Relaxed structures: amorphous Si66Al17Y17 oxynitride with 49% N

A learned potential made each cell by melting and quenching, and DFT then relaxed it at 0 K.

A cell of the glass, with its volume free (Al7N30O30Si27Y7), relaxed in r2SCAN+rVV10:
101
Lattice="10.5797 0 0 0 10.5797 0 0 0 10.5797" pbc="T T T"
N 0.784 1.695 0.245
O 4.232 1.779 0.411
Si 5.783 4.498 0.448
O 10.121 9.69 0.453
N 6.819 5.842 0.642
N 6.705 0.62 0.899
O 8.981 2.542 1.165
Si 0.694 8.714 1.154
Si 6.055 9.605 1.175
O 10.339 5.17 1.318
N 2.008 9.648 1.505
Y 2.518 1.456 1.602
N 2.462 5.909 1.628
Si 7.92 1.395 1.796
N 7.214 8.496 1.762
N 5.024 4.182 1.991
Si 6.691 6.891 1.988
N 4.639 9.909 2.248
Si 0.885 6.07 2.341
N 0.142 7.619 2.317
O 5.1 6.958 2.411
O 7.177 2.695 2.546
Si 3.462 4.804 2.498
O 2.541 3.461 2.691
Si 3.055 9.307 2.727
N 8.752 0.436 2.878
Y 8.765 4.388 2.917
Si 5.751 3.115 3.177
O 7.599 6.295 3.227
Y 8.919 8.744 3.273
O 0.529 2.091 3.419
O 3.055 7.934 3.604
Si 4.584 0.294 3.705
N 4.646 1.953 3.682
N 0.585 5.112 3.81
Si 9.839 1.187 3.927
Si 4.375 7.025 3.875
N 2.859 10.553 3.981
Al 1.485 3.417 4.097
N 3.848 5.383 4.146
O 10.577 10.308 4.479
O 5.766 10.236 4.606
N 6.331 3.507 4.806
N 8.977 2.317 4.939
O 5.366 7.436 5.048
N 8.756 5.023 5.113
Si 1.561 10.466 5.174
Si 10.358 5.603 5.276
Al 4.637 2.857 5.383
O 7.921 8.814 5.414
N 2.787 3.359 5.615
Y 6.651 5.774 5.623
N 10.39 7.259 5.665
Si 7.275 2.22 5.823
Si 3.323 5.073 5.778
Si 6.646 9.782 5.866
O 7.617 0.558 6.126
Si 9.22 3.658 6.053
O 2.315 6.3 6.112
N 1.088 1.217 6.161
N 1.852 9.174 6.25
Si 1.341 7.597 6.385
O 5.634 1.887 6.513
N 0.117 4.396 6.539
Al 8.898 7.868 6.586
Si 2.284 2.134 6.91
N 4.607 4.88 6.866
N 8.098 2.994 7.171
O 7.588 6.996 7.233
N 5.665 9.694 7.249
Y 9.689 0.579 7.265
N 3.413 0.908 7.389
Si 5.067 0.725 7.574
Al 2.379 9.977 7.862
O 1.134 7.34 8.004
O 9.52 8.803 8.007
O 1.825 2.931 8.22
Al 0.632 4.138 8.272
Si 5.157 5.334 8.372
O 6.755 5.056 8.492
O 5.013 6.963 8.633
Al 4.946 8.743 8.651
O 0.895 10.263 8.777
Al 7.729 3.607 8.892
O 3.262 8.879 8.894
O 5.75 1.029 8.98
Si 10.53 7.863 9.005
N 9.344 1.175 9.336
N 9.61 3.917 9.504
Y 7.351 7.198 9.48
O 1.175 5.246 9.581
N 9.482 6.717 9.639
O 4.512 4.899 9.879
Y 2.864 6.713 10.019
Si 0.107 0.332 10.055
O 5.722 8.934 10.243
N 6.567 3.161 10.3
Si 10.224 5.363 10.263
O 1.041 7.932 10.297
Si 9.889 2.424 10.381
Si 5.736 1.68 10.466

A cell of the glass, with its volume free (Al7N30O32Si28Y7), relaxed in r2SCAN+rVV10:
104
Lattice="10.722 0 0 0 10.722 0 0 0 10.722" pbc="T T T"
N 8.969 9.578 0.048
Si 0.691 1.412 0.32
Si 5.877 1.728 0.29
O 3.931 2.216 0.33
N 9.797 1.714 0.728
O 10.389 5.039 0.707
O 4.999 4.74 0.846
Y 9.774 7.142 0.944
N 1.499 7.431 1.053
O 2.268 4.636 1.222
Si 5.32 9.393 1.316
Al 9.109 0.127 1.52
N 5.289 0.405 1.469
Al 2.749 2.819 1.559
O 1.725 1.35 1.654
O 3.794 8.82 1.656
Y 8.955 3.771 1.839
N 6.422 2.616 1.864
Si 2.076 6.132 1.973
Si 5.256 3.847 2.173
O 8.49 6.006 2.362
Y 2.108 9.909 2.572
Si 6.3 1.064 2.668
N 6.018 8.56 2.661
N 10.489 10.365 2.745
N 7.699 0.108 2.827
O 3.894 3.224 2.816
O 0.782 5.781 2.914
O 3.284 6.462 3.037
O 5.702 4.916 3.306
Al 4.376 7.931 3.261
Si 7.269 9.296 3.503
N 8.756 8.371 3.56
N 9.91 2.341 3.73
Si 8.478 6.695 3.829
Si 10.617 0.877 3.973
Si 10.183 9.232 4.039
N 0.874 8.291 4.148
O 5.641 1.101 4.248
O 8.039 3.972 4.176
Si 0.549 6.671 4.228
O 3.637 9.387 4.221
O 1.569 0.887 4.252
Si 6.671 4.747 4.597
O 9.784 6.232 4.68
N 7.178 6.348 4.842
Si 9.127 3.023 5.025
O 4.73 7.247 4.975
O 2.312 3.373 5.074
Y 3.593 5.085 5.097
N 6.643 9.247 5.163
Al 4.904 10.096 5.242
N 10.031 10.48 5.283
O 1.4 5.883 5.378
Si 2.109 1.854 5.504
Si 5.207 2.088 5.551
N 5.745 3.727 5.647
Si 6.247 7.56 5.628
N 3.705 1.329 5.894
O 8.161 2.117 6.02
N 10.07 3.838 6.152
Y 2.787 8.197 6.297
Si 0.381 5.11 6.462
N 0.912 1.52 6.728
Si 0.228 10.619 6.836
Y 7.903 10.604 6.776
O 1.393 9.549 6.909
N 5.899 1.44 7.049
Al 6.955 3.001 7.059
N 3.334 6.132 7.134
N 4.433 9.726 7.056
O 10.475 6.453 7.191
O 6.346 7.274 7.159
Si 4.339 0.653 7.416
Si 0.124 2.874 7.442
N 1.279 4.174 7.603
O 7.688 4.326 7.828
N 9.822 10.394 8.072
Si 2.553 5.177 8.234
O 7.221 9.563 8.471
O 9.8 2.478 8.593
O 3.51 1.307 8.66
Y 5.26 8.118 8.749
Si 10.496 6.667 8.775
N 3.625 4.189 9.199
Si 7.817 4.968 9.312
N 1.352 5.949 9.4
O 8.989 6.251 9.367
O 3.127 8.083 9.449
O 6.219 5.608 9.481
N 0.208 8.142 9.508
Si 3.147 2.563 9.626
Si 10.258 9.763 9.578
O 5.771 2.921 9.777
Al 8.709 2.237 9.993
Si 5.172 4.433 9.971
Si 1.785 7.57 10.106
Si 7.369 9.959 10.052
N 1.525 2.71 10.22
N 7.262 0.962 10.278
O 0.775 10.632 10.345
N 8.141 3.889 10.506
Al 1.047 4.491 10.581
N 6.078 9.025 10.618

A cell of the glass, with its volume free (Al7N30O32Si28Y7), relaxed in r2SCAN+rVV10:
104
Lattice="10.7937 0 0 0 10.7937 0 0 0 10.7937" pbc="T T T"
Si 3.426 7.168 0.051
O 1.954 1.646 0.168
O 2.422 4.097 0.214
N 9.847 6.509 0.209
N 6.815 5.981 0.385
O 7.873 1.127 0.626
N 6.126 8.789 0.577
Si 4.736 9.843 0.773
Si 9.449 1.667 1.1
O 3.817 6.001 1.089
O 3.57 8.565 1.146
Al 1.699 8.463 1.275
N 1.362 10.217 1.28
Al 6.33 2.076 1.356
O 9.46 3.282 1.488
N 5.247 0.418 1.662
Si 9.91 7.017 1.834
Si 6.337 5.424 1.94
N 5.347 3.98 2.044
Si 7.02 8.334 2.034
N 8.669 8.079 2.204
N 0.632 7.595 2.346
Y 3.074 4.373 2.367
N 9.941 0.886 2.508
Si 0.687 0.165 2.665
O 7.645 4.657 2.749
N 6.141 6.979 2.691
Si 9.247 4.246 2.801
N 10.097 5.666 3.03
N 7.056 1.757 3.13
O 6.975 9.63 3.115
Si 6.102 0.275 3.15
O 1.81 1.185 3.319
Si 0.722 6.545 3.658
Al 6.243 3.559 3.798
Al 8.779 1.497 3.902
O 0.377 9.88 3.908
N 2.163 5.813 3.962
O 9.387 3.282 4.145
Y 8.991 8.948 4.319
Si 5.913 6.804 4.354
O 4.806 2.808 4.525
O 2.366 3.387 4.514
O 5.554 5.25 4.498
N 5.255 0.065 4.581
Si 1.892 1.844 4.807
O 0.277 7.584 4.946
O 7.464 7.217 5.004
O 4.885 7.822 5.027
O 2.668 9.127 5
Si 1.107 9.033 5.171
N 8.83 0.314 5.34
Si 4.749 1.463 5.399
O 7.183 3.64 5.377
Si 2.284 4.885 5.365
Al 4.366 9.465 5.376
O 3.11 1.184 5.721
N 0.53 1.744 5.749
Al 8.789 3.999 5.754
Si 10.292 0.479 6.253
O 0.987 4.628 6.255
O 3.487 5.284 6.385
N 0.347 9.766 6.512
Y 5.353 4.111 6.591
Si 7.562 6.965 6.656
O 8.725 5.791 6.823
N 5.432 1.728 6.893
Y 6.859 0.033 7.03
Al 0.524 3.132 7.02
O 6.124 6.454 7.077
O 8.221 8.434 7.068
N 9.587 3.505 7.242
N 4.838 9.652 7.164
Y 4.08 7.488 7.396
O 10.014 0.826 7.836
O 2.061 8.213 7.797
Y 3.727 0.769 8.066
Si 9.554 4.909 8.112
Si 0.862 9.221 8.111
O 6.174 4.219 8.56
N 1.13 2.629 8.691
O 0.025 5.798 8.653
Si 8.646 8.68 8.738
O 7.681 1.924 8.836
Si 0.264 1.216 9.041
N 10.351 8.417 8.97
N 7.94 10.158 9.048
N 1.38 10.629 9.105
N 3.854 2.707 9.226
Si 7.325 3.438 9.344
N 7.717 7.391 9.403
N 8.59 4.595 9.486
N 4.642 7.099 9.644
Si 8.363 0.766 9.798
Si 0.233 6.993 9.789
Si 2.34 2.889 9.904
N 9.955 1.221 10.334
Y 4.734 4.419 10.311
Si 8.324 6.044 10.335
Si 6.204 7.423 10.286
O 3.721 10.46 10.368
N 1.759 7.404 10.506
Si 2.093 0.066 10.692
O 6.596 3.158 10.776

A cell of the glass, with its volume free (Al7N30O30Si27Y7), relaxed in r2SCAN+rVV10:
101
Lattice="10.6919 0 0 0 10.6919 0 0 0 10.6919" pbc="T T T"
N 0.141 10.119 0.08
N 2.747 10.576 0.24
Si 6.04 9.642 0.325
N 5.492 0.55 0.495
Al 1.711 1.568 0.536
Si 5.388 7.311 0.506
O 9.187 7.37 0.46
Si 1.618 9.379 0.511
N 8.768 1.022 0.636
O 4.25 6.131 0.666
N 7.249 4.066 0.768
O 1.624 5.074 1.02
Si 0.232 4.141 1.115
Si 3.95 0.434 1.332
Si 9.811 10.595 1.391
N 3.269 2.015 1.493
N 0.486 2.595 1.608
Y 7.02 2.017 1.722
Si 3.074 5.573 1.712
N 5.773 8.552 1.711
Al 9.143 7.852 2.117
O 1.609 9.158 2.123
O 9.709 4.645 2.178
Al 7.737 4.985 2.224
O 2.773 6.938 2.473
N 8.984 9.576 2.507
O 0.311 0.393 2.568
N 0.031 7.072 2.67
Si 3.699 2.842 2.864
N 3.559 4.513 2.923
Si 1.485 7.739 2.943
N 4.01 10.317 2.892
Si 10.503 1.881 3.009
O 8.357 6.487 3.022
O 8.863 1.48 3.343
O 5.285 2.335 3.292
Si 9.917 5.824 3.348
Si 5.457 9.422 3.252
O 6.686 10.631 3.255
Al 2.36 10.031 3.711
O 7.169 4.353 3.755
Si 8.295 10.517 3.79
O 0.49 2.409 4.371
N 1.785 8.437 4.397
N 3.236 2.497 4.553
O 10.424 5.053 4.605
Al 3.659 4.737 4.825
N 5.611 8.771 4.877
Si 4.941 2.281 4.955
N 3.85 6.56 5.219
N 1.899 0.25 5.254
Si 1.769 1.927 5.252
Si 6.84 4.534 5.359
N 8.262 10.148 5.426
N 5.276 3.813 5.623
Si 2.522 7.572 5.576
O 5.561 1.078 5.812
Si 5.267 7.311 5.808
Al 6.447 10.198 5.878
O 8.202 4.03 6.171
Al 9.676 5.14 6.155
N 6.465 6.052 6.172
O 2.589 4.528 6.258
O 1.289 6.804 6.329
N 9.036 6.806 6.421
O 2.956 8.852 6.584
O 1.441 2.272 6.815
Y 9.676 8.825 6.806
Si 2.158 10.273 6.786
Si 1.55 5.382 7.204
Si 7.747 6.357 7.38
N 4.854 7.506 7.508
N 0.062 4.694 7.568
O 3.16 0.577 7.722
O 5.996 10.03 7.68
Y 4.387 5.02 7.775
N 0.979 9.808 7.929
Si 2.261 1.968 8.187
O 7.309 7.818 8.236
Si 5.806 8.543 8.368
O 3.527 2.899 8.537
Y 9.323 3.376 8.633
N 2.366 5.971 8.572
O 9.425 0.328 8.668
Y 5.274 1.493 8.706
N 8.091 5.295 8.728
Y 2.953 8.084 8.739
O 9.568 8.031 8.914
O 7.354 1.619 9.135
Si 0.301 0.103 9.153
O 5.717 4.205 9.244
N 1.107 1.648 9.4
Y 0.186 6.363 9.628
Si 8.238 0.424 9.842
Si 8.201 7.865 9.896
Si 6.943 4.995 10.035
N 5.054 8.604 9.95
N 7.557 9.53 10.18
O 10.29 4.35 10.353
O 1.678 7.923 10.52
N 6.81 6.677 10.55

A cell of the glass, with its volume free (Al7N28O31Si26Y7), relaxed in r2SCAN+rVV10:
99
Lattice="10.8156 0 0 0 10.8156 0 0 0 10.8156" pbc="T T T"
O 7.982 4.646 0.272
N 8.939 10.681 0.345
Si 6.683 3.774 0.548
O 10.453 3.894 0.476
O 4.844 6.32 0.512
O 6.413 9.049 0.466
Si 9.47 5.207 0.644
N 0.398 9.072 0.647
N 2.188 0.07 0.841
Si 2.846 1.631 1.002
O 6.978 2.301 1.112
Si 0.036 2.435 1.134
Al 8.155 1.077 1.444
Si 9.749 9.552 1.36
N 1.628 2.765 1.706
O 5.749 4.286 1.826
Si 1.363 9.826 1.838
O 4.17 1.528 1.908
N 8.567 8.492 1.946
Si 7.001 9.265 1.939
Si 5.406 5.915 1.973
O 9.604 1.995 2.104
O 9.386 5.758 2.183
O 6.9 6.51 2.241
O 10.694 10.316 2.646
N 7.24 0.096 2.744
Si 8.416 6.968 2.713
O 2.245 9.021 2.901
Y 5.459 2.34 3.208
N 5.942 8.807 3.221
Si 1.869 3.418 3.343
N 4.448 6.227 3.33
O 3.541 3.479 3.672
N 1.812 5.121 3.734
Si 5.116 7.596 4.129
Si 6.469 10.181 4.143
Y 9.989 1.158 4.286
N 1.061 2.288 4.282
N 8.674 7.239 4.354
O 5.066 0.206 4.534
Si 3.55 5.097 4.466
Si 2.372 8.806 4.49
O 1.192 7.743 4.948
O 3.846 8.295 4.855
Si 1.2 6.009 5.07
N 4.917 4.572 5.424
N 7.731 4.819 5.388
N 6.141 7.163 5.403
N 2.393 10.278 5.38
Si 9.009 6.05 5.539
N 7.417 9.757 5.478
Al 1.71 1.259 5.579
Si 7.628 8.064 5.569
Si 3.972 0.027 5.785
N 6.348 2.226 5.837
Si 7.696 3.191 5.818
N 10.567 5.468 5.786
O 3.467 1.659 5.991
N 9.13 2.445 5.957
Si 6.194 5.548 5.97
N 2.623 5.707 6.017
Al 4.726 2.968 6.286
N 0.177 0.669 6.405
N 8.466 7.18 6.82
O 4.65 10.331 7.12
Y 0.827 9.517 7.169
Si 9.943 1.709 7.284
Y 6.849 0.289 7.434
Al 10.53 4.647 7.443
N 6.439 5.476 7.666
Si 2.469 6.13 7.675
O 1.808 7.632 7.823
O 0.105 2.956 7.903
O 4.447 3.285 7.979
Si 7.9 6.228 8.175
O 9.071 5.095 8.262
O 1.163 5.254 8.328
N 8.878 1.036 8.394
Al 5.11 4.816 8.637
O 1.952 10.389 8.821
N 3.62 5.822 8.941
N 7.593 9.578 8.885
O 10.4 9.711 9.106
O 5.533 0.87 9.217
N 5.13 8.175 9.257
Y 4.007 10.097 9.435
Si 8.908 10.477 9.397
Al 4.717 2.335 9.468
O 7.592 7.018 9.584
Y 1.45 3.447 9.674
Si 6.721 8.434 9.72
Y 0.795 7.585 9.87
O 5.738 3.76 10.038
Si 4.11 7.099 10.038
Al 0.89 10.683 10.225
N 3.137 2.213 10.255
O 2.823 7.935 10.546
O 0.27 1.585 10.556
O 10.163 6.282 10.551

A cell of the glass, with its volume free (Al7N30O30Si27Y7), relaxed in r2SCAN+rVV10:
101
Lattice="10.6917 0 0 0 10.6917 0 0 0 10.6917" pbc="T T T"
Si 2.944 3.099 0.462
O 1.074 9.907 0.528
N 7.67 7.875 0.66
N 10.414 6.879 0.815
Si 10.406 2.84 1.153
O 6.041 5.36 1.179
Y 5.705 1.372 1.34
N 1.468 2.749 1.278
N 3.456 8.601 1.276
Y 9.713 9.06 1.327
N 4.191 3.281 1.561
Si 6.926 6.697 1.653
Si 2.089 9.509 1.766
O 10.254 4.314 1.87
Si 9.737 5.888 1.981
O 8.309 10.507 2.073
Si 5.007 4.626 2.231
N 10.322 1.6 2.373
N 8.205 6.005 2.586
Si 4.176 7.607 2.602
N 5.852 7.62 2.614
O 0.988 8.616 2.601
N 2.387 0.248 2.72
Si 1.367 1.649 2.66
N 3.784 5.863 2.738
N 7.39 2.07 2.804
O 5.155 10.56 2.876
Si 8.754 1.136 2.959
Y 1.814 4.757 2.968
O 0.12 6.238 3.372
Y 7.059 9.248 3.428
O 9.369 8.463 3.576
Si 3.779 10.35 3.738
N 5.631 4.186 3.809
Si 0.137 7.864 3.751
O 1.775 2.682 3.901
N 3.429 8.624 3.878
Al 6.603 2.632 4.33
O 9.15 0.557 4.496
Al 4.457 5.404 4.657
Y 7.672 5.474 4.722
N 3.919 0.386 5.241
N 2.855 6.339 5.233
O 0.868 8.079 5.183
O 5.72 6.441 5.316
Si 2.639 8.013 5.28
O 7.845 3.344 5.378
N 6.096 9.269 5.412
O 6.311 1.376 5.539
Y 2.766 2.135 5.791
Si 5.494 0.055 5.942
O 3.71 4.176 5.946
O 7.91 7.41 5.865
Si 9.758 0.499 5.98
Si 6.319 7.773 6.107
O 0.801 0.709 6.168
Si 8.71 3.431 6.749
N 9.183 5.069 6.686
Si 2.858 5.431 6.666
N 2.887 8.745 6.777
Y 9.829 7.427 6.878
N 9.343 9.853 6.937
N 9.67 2.001 6.95
O 1.371 5.069 7.141
Si 0.493 1.521 7.648
O 5.746 7.508 7.583
Si 3.643 9.921 7.738
N 5.274 10.498 7.674
O 2.898 0.7 7.764
N 3.48 6.16 8.083
N 1.646 2.636 8.156
O 4.527 2.776 8.269
Al 2.483 7.669 8.283
N 7.884 3.461 8.366
Al 8.931 5.076 8.53
Si 9.13 10.336 8.532
Si 3.178 2.014 8.725
Si 5.021 6.55 8.668
O 7.268 9.015 8.734
O 0.147 0.308 8.806
Al 1.363 4.371 8.787
Al 5.975 3.578 8.895
N 0.77 7.734 8.914
O 5.918 5.27 8.957
N 8.882 6.852 8.978
Si 6.346 10.365 9.028
N 7.855 0.684 9.065
N 3.062 9.252 9.26
N 10.513 4.921 9.495
Al 1.131 9.495 9.522
Si 8.054 2.277 9.631
Si 10.476 6.588 9.844
Si 8.072 8.071 9.785
O 9.4 9.281 9.806
O 4.91 7.496 10.006
O 2.617 4.243 10.067
O 3.27 1.687 10.309
O 6.585 2.612 10.315
Si 4.314 8.961 10.49
N 5.46 10.238 10.466
O 9.363 2.484 10.626
